Relaxed structures from a DFT study of the Σ19 (32-50)[0001] symmetric tilt grain boundary in hcp Hf

They can include metastable forms and reference structures, such as a clean host or a free molecule. Learned potentials proposed many of the starting structures, and made any amorphous part.

One form of the boundary (Hf82), relaxed in r2SCAN:
82
Lattice="5.0465 0 0 0 13.9419 0 0 0 26.1248" pbc="T T T"
Hf 1.262 13.2 0.003
Hf 3.785 2.978 0.933
Hf 1.262 4.783 1.046
Hf 3.785 8.499 1.169
Hf 1.262 10.286 1.21
Hf 3.785 13.939 1.541
Hf 3.785 5.651 2.709
Hf 1.262 7.464 2.712
Hf 1.262 1.887 2.753
Hf 3.785 11.124 2.86
Hf 1.262 12.83 2.936
Hf 3.785 0.173 4.373
Hf 3.785 3.051 4.373
Hf 1.262 4.737 4.373
Hf 3.785 8.325 4.373
Hf 1.262 10.092 4.373
Hf 1.262 12.83 5.81
Hf 3.785 11.124 5.886
Hf 1.262 1.887 5.993
Hf 3.785 5.651 6.037
Hf 1.262 7.464 6.034
Hf 3.785 13.939 7.205
Hf 1.262 10.286 7.536
Hf 3.785 8.499 7.577
Hf 1.262 4.783 7.7
Hf 3.785 2.978 7.813
Hf 1.262 13.2 8.742
Hf 3.785 11.387 9.036
Hf 3.785 5.862 9.269
Hf 1.262 7.707 9.271
Hf 1.262 2.225 9.543
Hf 3.785 0.388 10.1
Hf 1.262 10.613 10.691
Hf 3.785 8.798 10.794
Hf 1.262 5.144 11.014
Hf 3.785 3.329 11.117
Hf 1.262 13.554 11.709
Hf 3.785 11.717 12.265
Hf 3.785 6.235 12.537
Hf 1.262 8.08 12.54
Hf 1.262 2.555 12.773
Hf 3.785 0.742 13.066
Hf 1.262 10.964 13.995
Hf 3.785 9.159 14.108
Hf 1.262 5.443 14.231
Hf 3.785 3.656 14.272
Hf 1.262 0.003 14.603
Hf 3.785 6.478 15.775
Hf 1.262 8.291 15.771
Hf 3.785 12.055 15.815
Hf 1.262 2.818 15.922
Hf 3.785 1.112 15.998
Hf 3.785 3.85 17.435
Hf 1.262 5.617 17.435
Hf 3.785 9.205 17.435
Hf 1.262 10.891 17.435
Hf 1.262 13.769 17.435
Hf 3.785 1.112 18.873
Hf 1.262 2.818 18.948
Hf 3.785 6.478 19.096
Hf 1.262 8.291 19.099
Hf 3.785 12.055 19.055
Hf 1.262 0.003 20.268
Hf 3.785 3.656 20.598
Hf 1.262 5.443 20.639
Hf 3.785 9.159 20.762
Hf 1.262 10.964 20.876
Hf 3.785 0.742 21.805
Hf 1.262 2.555 22.098
Hf 3.785 6.235 22.334
Hf 1.262 8.08 22.331
Hf 3.785 11.717 22.605
Hf 1.262 13.554 23.162
Hf 3.785 3.329 23.753
Hf 1.262 5.144 23.857
Hf 3.785 8.798 24.076
Hf 1.262 10.613 24.18
Hf 3.785 0.388 24.771
Hf 1.262 2.225 25.328
Hf 3.785 5.862 25.602
Hf 1.262 7.707 25.599
Hf 3.785 11.387 25.835

One form of the boundary (Hf86), relaxed in r2SCAN:
86
Lattice="5.0465 0 0 0 13.9419 0 0 0 27.4848" pbc="T T T"
Hf 3.785 1.383 0.147
Hf 1.262 3.201 0.225
Hf 1.258 11.597 0.196
Hf 3.786 6.892 0.364
Hf 1.259 8.609 0.388
Hf 1.26 0.478 1.847
Hf 3.785 4.057 1.847
Hf 1.261 5.849 1.847
Hf 3.832 9.876 1.847
Hf 3.78 12.744 1.847
Hf 3.786 6.892 3.33
Hf 1.259 8.609 3.305
Hf 3.785 1.383 3.546
Hf 1.262 3.201 3.468
Hf 1.258 11.597 3.497
Hf 3.773 9.748 4.692
Hf 1.263 6.041 4.95
Hf 3.785 4.227 4.994
Hf 1.262 0.527 5.214
Hf 3.785 12.69 5.425
Hf 1.263 9.032 6.285
Hf 3.786 7.175 6.369
Hf 1.261 3.42 6.626
Hf 3.785 1.596 6.85
Hf 1.262 11.974 7.18
Hf 3.785 10.176 7.66
Hf 1.263 6.391 8.014
Hf 3.785 4.51 8.116
Hf 1.262 0.897 8.609
Hf 3.784 13.045 8.827
Hf 1.262 9.432 9.319
Hf 3.784 7.551 9.422
Hf 1.262 3.766 9.776
Hf 3.784 1.968 10.256
Hf 1.262 12.346 10.585
Hf 3.785 10.521 10.81
Hf 1.26 6.767 11.066
Hf 3.784 4.91 11.151
Hf 1.262 1.252 12.011
Hf 3.784 13.415 12.222
Hf 1.261 9.714 12.442
Hf 3.784 7.901 12.486
Hf 1.273 4.194 12.744
Hf 3.789 2.345 13.939
Hf 1.261 12.559 13.89
Hf 3.785 10.741 13.967
Hf 3.787 5.333 14.131
Hf 1.261 7.05 14.106
Hf 1.267 1.198 15.589
Hf 1.215 4.066 15.589
Hf 3.786 8.093 15.589
Hf 1.262 9.885 15.589
Hf 3.786 13.464 15.589
Hf 3.787 5.333 17.047
Hf 1.261 7.05 17.072
Hf 3.789 2.345 17.239
Hf 3.785 10.741 17.211
Hf 1.261 12.559 17.288
Hf 1.273 4.194 18.434
Hf 3.784 7.901 18.692
Hf 1.261 9.714 18.736
Hf 3.784 13.415 18.957
Hf 1.262 1.252 19.167
Hf 3.784 4.91 20.027
Hf 1.26 6.767 20.112
Hf 3.785 10.521 20.368
Hf 1.262 12.346 20.593
Hf 3.784 1.968 20.922
Hf 1.262 3.766 21.402
Hf 3.784 7.551 21.757
Hf 1.262 9.432 21.859
Hf 3.784 13.045 22.351
Hf 1.262 0.897 22.569
Hf 3.785 4.51 23.062
Hf 1.263 6.391 23.164
Hf 3.785 10.176 23.519
Hf 1.262 11.974 23.998
Hf 3.785 1.596 24.328
Hf 1.261 3.42 24.552
Hf 3.786 7.175 24.809
Hf 1.263 9.032 24.893
Hf 3.785 12.69 25.753
Hf 1.262 0.527 25.964
Hf 3.785 4.227 26.184
Hf 1.263 6.041 26.228
Hf 3.773 9.748 26.486

One form of the boundary (Hf86), relaxed in r2SCAN:
86
Lattice="5.0465 0 0 0 13.9419 0 0 0 27.4848" pbc="T T T"
Hf 3.785 7.868 0.127
Hf 1.262 11.481 0.62
Hf 3.785 13.362 0.722
Hf 1.262 3.205 1.076
Hf 3.785 5.003 1.556
Hf 1.262 8.567 1.885
Hf 3.785 10.391 2.11
Hf 1.261 0.204 2.367
Hf 3.784 2.061 2.451
Hf 1.262 5.718 3.311
Hf 3.785 7.498 3.522
Hf 1.262 11.199 3.742
Hf 3.785 13.012 3.786
Hf 1.266 2.776 4.044
Hf 3.789 4.626 5.239
Hf 1.262 8.354 5.19
Hf 3.785 10.172 5.268
Hf 3.788 1.638 5.431
Hf 1.262 13.863 5.406
Hf 1.234 2.906 6.889
Hf 1.266 5.773 6.889
Hf 3.786 7.449 6.889
Hf 1.262 11.028 6.889
Hf 3.786 12.82 6.889
Hf 3.788 1.638 8.348
Hf 1.262 13.863 8.372
Hf 3.789 4.626 8.539
Hf 3.785 10.172 8.511
Hf 1.262 8.354 8.589
Hf 1.266 2.776 9.735
Hf 1.262 11.199 10.036
Hf 3.785 13.012 9.993
Hf 3.785 7.498 10.257
Hf 1.262 5.718 10.468
Hf 3.784 2.061 11.327
Hf 1.261 0.204 11.412
Hf 3.785 10.391 11.669
Hf 1.262 8.567 11.893
Hf 3.785 5.003 12.222
Hf 1.262 3.205 12.702
Hf 3.785 13.362 13.057
Hf 1.262 11.481 13.159
Hf 3.785 7.868 13.652
Hf 1.262 6.074 13.869
Hf 3.785 2.461 14.362
Hf 1.262 0.58 14.464
Hf 3.785 10.737 14.819
Hf 1.261 8.939 15.299
Hf 3.785 5.375 15.628
Hf 1.261 3.551 15.853
Hf 3.786 13.738 16.109
Hf 1.262 11.881 16.194
Hf 3.785 8.223 17.053
Hf 1.261 6.444 17.264
Hf 1.262 0.93 17.529
Hf 3.785 2.743 17.485
Hf 3.781 11.166 17.786
Hf 3.785 5.588 18.932
Hf 1.261 3.77 19.01
Hf 1.257 9.316 18.982
Hf 3.785 0.079 19.149
Hf 1.259 12.304 19.174
Hf 1.26 1.122 20.632
Hf 3.784 2.914 20.632
Hf 1.26 6.493 20.632
Hf 3.781 8.169 20.632
Hf 3.812 11.036 20.632
Hf 3.785 0.079 22.115
Hf 1.259 12.304 22.09
Hf 1.261 3.77 22.253
Hf 3.785 5.588 22.331
Hf 1.257 9.316 22.282
Hf 3.781 11.166 23.477
Hf 1.262 0.93 23.735
Hf 3.785 2.743 23.779
Hf 1.261 6.444 23.999
Hf 3.785 8.223 24.21
Hf 1.262 11.881 25.07
Hf 3.786 13.738 25.155
Hf 1.261 3.551 25.411
Hf 3.785 5.375 25.636
Hf 1.261 8.939 25.965
Hf 3.785 10.737 26.445
Hf 1.262 0.58 26.799
Hf 3.785 2.461 26.902
Hf 1.262 6.074 27.394

The cleaved cell (Hf82), relaxed in r2SCAN:
82
Lattice="5.0465 0 0 0 13.9419 0 0 0 39.1248" pbc="T T F"
Hf 3.787 13.103 6.968
Hf 1.264 1.205 7.157
Hf 3.787 4.522 7.516
Hf 1.264 6.627 7.749
Hf 3.787 10.275 8.062
Hf 1.264 12.096 8.26
Hf 3.787 1.832 8.76
Hf 1.264 3.579 8.94
Hf 3.787 7.259 9.293
Hf 1.264 9.046 9.496
Hf 3.787 12.734 9.961
Hf 1.264 0.642 10.144
Hf 3.787 4.363 10.583
Hf 1.264 6.203 10.792
Hf 3.787 9.839 11.169
Hf 1.264 11.681 11.408
Hf 3.787 1.405 11.849
Hf 1.264 3.238 12.046
Hf 3.787 6.917 12.47
Hf 1.264 8.752 12.679
Hf 3.787 12.392 13.109
Hf 1.264 0.293 13.317
Hf 3.787 3.972 13.75
Hf 1.264 5.81 13.949
Hf 3.787 9.471 14.376
Hf 1.264 11.307 14.592
Hf 3.787 1.026 15.019
Hf 1.264 2.867 15.227
Hf 3.787 6.534 15.65
Hf 1.264 8.368 15.853
Hf 3.787 12.038 16.29
Hf 1.264 13.87 16.497
Hf 3.787 3.597 16.927
Hf 1.264 5.429 17.127
Hf 3.787 9.099 17.554
Hf 1.264 10.931 17.763
Hf 3.787 0.661 18.191
Hf 1.264 2.494 18.397
Hf 3.787 6.162 18.824
Hf 1.264 7.996 19.027
Hf 3.787 11.666 19.46
Hf 1.264 13.499 19.664
Hf 3.787 3.228 20.098
Hf 1.264 5.061 20.301
Hf 3.787 8.73 20.728
Hf 1.264 10.562 20.934
Hf 3.787 0.292 21.362
Hf 1.264 2.124 21.571
Hf 3.787 5.794 21.998
Hf 1.264 7.627 22.198
Hf 3.787 11.295 22.627
Hf 1.264 13.127 22.835
Hf 3.787 2.855 23.272
Hf 1.264 4.689 23.475
Hf 3.787 8.356 23.897
Hf 1.264 10.198 24.106
Hf 3.787 13.859 24.533
Hf 1.264 1.752 24.749
Hf 3.787 5.413 25.176
Hf 1.264 7.251 25.375
Hf 3.787 10.93 25.808
Hf 1.264 12.773 26.016
Hf 3.787 2.471 26.446
Hf 1.264 4.307 26.654
Hf 3.787 7.985 27.079
Hf 1.264 9.819 27.275
Hf 3.787 13.484 27.717
Hf 1.264 1.385 27.956
Hf 3.787 5.02 28.333
Hf 1.264 6.86 28.541
Hf 3.787 10.581 28.981
Hf 1.264 12.431 29.164
Hf 3.787 2.177 29.629
Hf 1.264 3.964 29.831
Hf 3.787 7.645 30.185
Hf 1.264 9.392 30.365
Hf 3.787 13.069 30.865
Hf 1.264 0.949 31.062
Hf 3.787 4.596 31.376
Hf 1.264 6.702 31.609
Hf 3.787 10.019 31.968
Hf 1.264 12.063 32.157

The cleaved cell (Hf82, net moment 0.7 μB), relaxed in r2SCAN:
82
Lattice="5.0465 0 0 0 13.9419 0 0 0 39.1248" pbc="T T F"
Hf 1.264 11.996 6.668
Hf 3.787 10.046 6.874
Hf 1.264 0.785 7.759
Hf 3.787 13.009 7.997
Hf 1.264 9.391 8.421
Hf 3.787 7.577 8.587
Hf 1.264 4.006 8.979
Hf 3.787 2.045 9.214
Hf 1.264 12.305 9.675
Hf 3.787 10.467 9.858
Hf 1.264 6.769 10.271
Hf 3.787 4.99 10.451
Hf 1.264 1.347 10.812
Hf 3.787 13.436 11.104
Hf 1.264 9.762 11.539
Hf 3.787 7.922 11.702
Hf 1.264 4.236 12.111
Hf 3.787 2.392 12.347
Hf 1.264 12.704 12.791
Hf 3.787 10.861 12.995
Hf 1.264 7.174 13.416
Hf 3.787 5.338 13.602
Hf 1.264 1.683 14.036
Hf 3.787 13.79 14.274
Hf 1.264 10.122 14.693
Hf 3.787 8.282 14.885
Hf 1.264 4.615 15.3
Hf 3.787 2.784 15.518
Hf 1.264 13.058 15.968
Hf 3.787 11.219 16.173
Hf 1.264 7.553 16.586
Hf 3.787 5.717 16.781
Hf 1.264 2.052 17.22
Hf 3.787 0.223 17.443
Hf 1.264 10.488 17.867
Hf 3.787 8.652 18.064
Hf 1.264 4.987 18.483
Hf 3.787 3.157 18.696
Hf 1.264 13.426 19.136
Hf 3.787 11.595 19.335
Hf 1.264 7.921 19.762
Hf 3.787 6.089 19.962
Hf 1.264 2.421 20.394
Hf 3.787 0.587 20.609
Hf 1.264 10.86 21.032
Hf 3.787 9.027 21.233
Hf 1.264 5.353 21.66
Hf 3.787 3.525 21.871
Hf 1.264 13.797 22.304
Hf 3.787 11.963 22.502
Hf 1.264 8.292 22.928
Hf 3.787 6.461 23.133
Hf 1.264 2.792 23.569
Hf 3.787 0.959 23.778
Hf 1.264 11.232 24.199
Hf 3.787 9.391 24.406
Hf 1.264 5.731 24.831
Hf 3.787 3.896 25.048
Hf 1.264 0.234 25.48
Hf 3.787 12.338 25.678
Hf 1.264 8.659 26.11
Hf 3.787 6.816 26.316
Hf 1.264 3.176 26.746
Hf 3.787 1.341 26.957
Hf 1.264 11.603 27.381
Hf 3.787 9.771 27.576
Hf 1.264 6.104 28.016
Hf 3.787 4.262 28.257
Hf 1.264 0.628 28.635
Hf 3.787 12.729 28.843
Hf 1.264 9.007 29.282
Hf 3.787 7.158 29.463
Hf 1.264 3.47 29.929
Hf 3.787 1.683 30.134
Hf 1.264 11.944 30.486
Hf 3.787 10.198 30.665
Hf 1.264 6.52 31.164
Hf 3.787 4.699 31.362
Hf 1.264 1.05 31.677
Hf 3.787 12.886 31.91
Hf 1.264 9.571 32.268
Hf 3.787 7.527 32.456

The cleaved cell (Hf82, net moment 1.2 μB), relaxed in r2SCAN under constraints:
82
Lattice="5.0465 0 0 0 13.9419 0 0 0 39.1248" pbc="T T F"
Hf 3.785 13.518 6.902
Hf 1.262 10.529 7.322
Hf 3.785 8.417 7.512
Hf 1.262 5.033 7.739
Hf 3.785 2.787 7.843
Hf 1.262 13.155 8.483
Hf 3.785 11.375 8.831
Hf 1.262 7.754 9.085
Hf 3.785 5.98 9.155
Hf 1.262 2.272 9.402
Hf 3.785 0.423 9.758
Hf 1.262 10.643 10.457
Hf 3.785 8.814 10.592
Hf 1.262 5.144 10.776
Hf 3.785 3.329 10.879
Hf 1.262 13.554 11.471
Hf 3.785 11.717 12.027
Hf 3.785 6.235 12.299
Hf 1.262 8.08 12.302
Hf 1.262 2.555 12.535
Hf 3.785 0.742 12.828
Hf 1.262 10.964 13.757
Hf 3.785 9.159 13.871
Hf 3.785 3.656 14.034
Hf 1.262 5.443 13.994
Hf 1.262 0.003 14.365
Hf 3.785 6.478 15.537
Hf 1.262 8.291 15.533
Hf 3.785 12.055 15.577
Hf 1.262 2.818 15.684
Hf 3.785 1.112 15.76
Hf 3.785 3.85 17.197
Hf 1.262 5.617 17.197
Hf 3.785 9.205 17.197
Hf 1.262 10.891 17.197
Hf 1.262 13.769 17.197
Hf 3.785 1.112 18.635
Hf 1.262 2.818 18.71
Hf 3.785 12.055 18.818
Hf 3.785 6.478 18.858
Hf 1.262 8.291 18.861
Hf 1.262 0.003 20.03
Hf 3.785 3.656 20.36
Hf 1.262 5.443 20.401
Hf 3.785 9.159 20.524
Hf 1.262 10.964 20.638
Hf 3.785 0.742 21.567
Hf 1.262 2.555 21.86
Hf 3.785 6.235 22.096
Hf 1.262 8.08 22.093
Hf 3.785 11.717 22.367
Hf 1.262 13.554 22.924
Hf 3.785 3.329 23.515
Hf 1.262 5.144 23.619
Hf 3.785 8.823 23.832
Hf 1.262 10.651 24.01
Hf 3.785 0.332 24.619
Hf 1.262 2.177 24.922
Hf 3.785 5.902 25.289
Hf 1.262 7.743 25.35
Hf 3.785 11.375 25.734
Hf 1.262 13.203 26.112
Hf 3.785 2.911 26.597
Hf 1.262 4.762 26.748
Hf 3.785 8.458 27.075
Hf 1.262 10.275 27.25
Hf 3.785 13.925 27.783
Hf 1.262 1.831 28.091
Hf 3.785 5.477 28.435
Hf 1.262 7.329 28.533
Hf 3.785 11.036 28.954
Hf 1.262 12.868 29.242
Hf 3.785 2.629 29.75
Hf 1.262 4.427 29.921
Hf 3.785 8.112 30.185
Hf 1.262 9.857 30.353
Hf 3.785 13.5 30.917
Hf 1.262 1.375 31.164
Hf 3.785 5.089 31.462
Hf 1.262 7.197 31.624
Hf 3.785 10.452 31.966
Hf 1.262 12.48 32.223

The cleaved cell (Hf82, net moment 1.4 μB), relaxed in r2SCAN under constraints:
82
Lattice="5.0465 0 0 0 13.9419 0 0 0 39.1248" pbc="T T F"
Hf 1.262 12.822 6.9
Hf 3.785 10.817 7.235
Hf 1.262 7.625 7.547
Hf 3.785 5.521 7.649
Hf 1.262 1.72 7.936
Hf 3.785 13.851 8.216
Hf 1.262 10.253 8.854
Hf 3.785 8.515 9.006
Hf 1.262 4.82 9.181
Hf 3.785 3.019 9.315
Hf 1.262 13.225 9.864
Hf 3.785 11.409 10.284
Hf 1.262 7.724 10.643
Hf 3.785 5.877 10.665
Hf 1.262 2.206 10.981
Hf 3.785 0.355 11.318
Hf 1.262 10.637 11.977
Hf 3.785 8.823 12.134
Hf 1.262 5.144 12.332
Hf 3.785 3.329 12.435
Hf 1.262 13.554 13.026
Hf 3.785 11.717 13.583
Hf 3.785 6.235 13.854
Hf 1.262 8.08 13.857
Hf 1.262 2.555 14.09
Hf 3.785 0.742 14.383
Hf 1.262 10.964 15.312
Hf 3.785 9.159 15.426
Hf 1.262 5.443 15.549
Hf 3.785 3.656 15.59
Hf 1.262 0.003 15.921
Hf 3.785 6.478 17.092
Hf 1.262 8.291 17.089
Hf 3.785 12.055 17.133
Hf 1.262 2.818 17.24
Hf 3.785 1.112 17.316
Hf 3.785 3.85 18.753
Hf 1.262 5.617 18.753
Hf 3.785 9.205 18.753
Hf 1.262 10.891 18.753
Hf 1.262 13.769 18.753
Hf 3.785 1.112 20.19
Hf 1.262 2.818 20.266
Hf 3.785 6.478 20.413
Hf 1.262 8.291 20.417
Hf 3.785 12.055 20.373
Hf 1.262 0.003 21.585
Hf 3.785 3.656 21.916
Hf 1.262 5.443 21.957
Hf 3.785 9.159 22.08
Hf 1.262 10.964 22.193
Hf 3.785 0.742 23.122
Hf 1.262 2.555 23.416
Hf 1.262 8.08 23.648
Hf 3.785 6.235 23.651
Hf 3.785 11.717 23.923
Hf 1.262 13.554 24.479
Hf 3.785 3.329 25.071
Hf 1.262 5.144 25.174
Hf 3.785 8.819 25.394
Hf 1.262 10.648 25.552
Hf 3.785 0.342 26.16
Hf 1.262 2.197 26.517
Hf 3.785 5.888 26.847
Hf 1.262 7.736 26.911
Hf 3.785 11.38 27.247
Hf 1.262 13.214 27.656
Hf 3.785 2.916 28.197
Hf 1.262 4.792 28.327
Hf 3.785 8.447 28.613
Hf 1.262 10.29 28.762
Hf 3.785 0.047 29.334
Hf 1.262 1.89 29.696
Hf 3.785 5.591 29.979
Hf 1.262 7.371 30.092
Hf 3.785 11.011 30.396
Hf 1.262 12.801 30.643
Hf 3.785 2.43 31.236
Hf 1.262 4.644 31.384
Hf 3.785 8.026 31.668
Hf 1.262 10.162 31.877
Hf 3.785 13.235 32.225
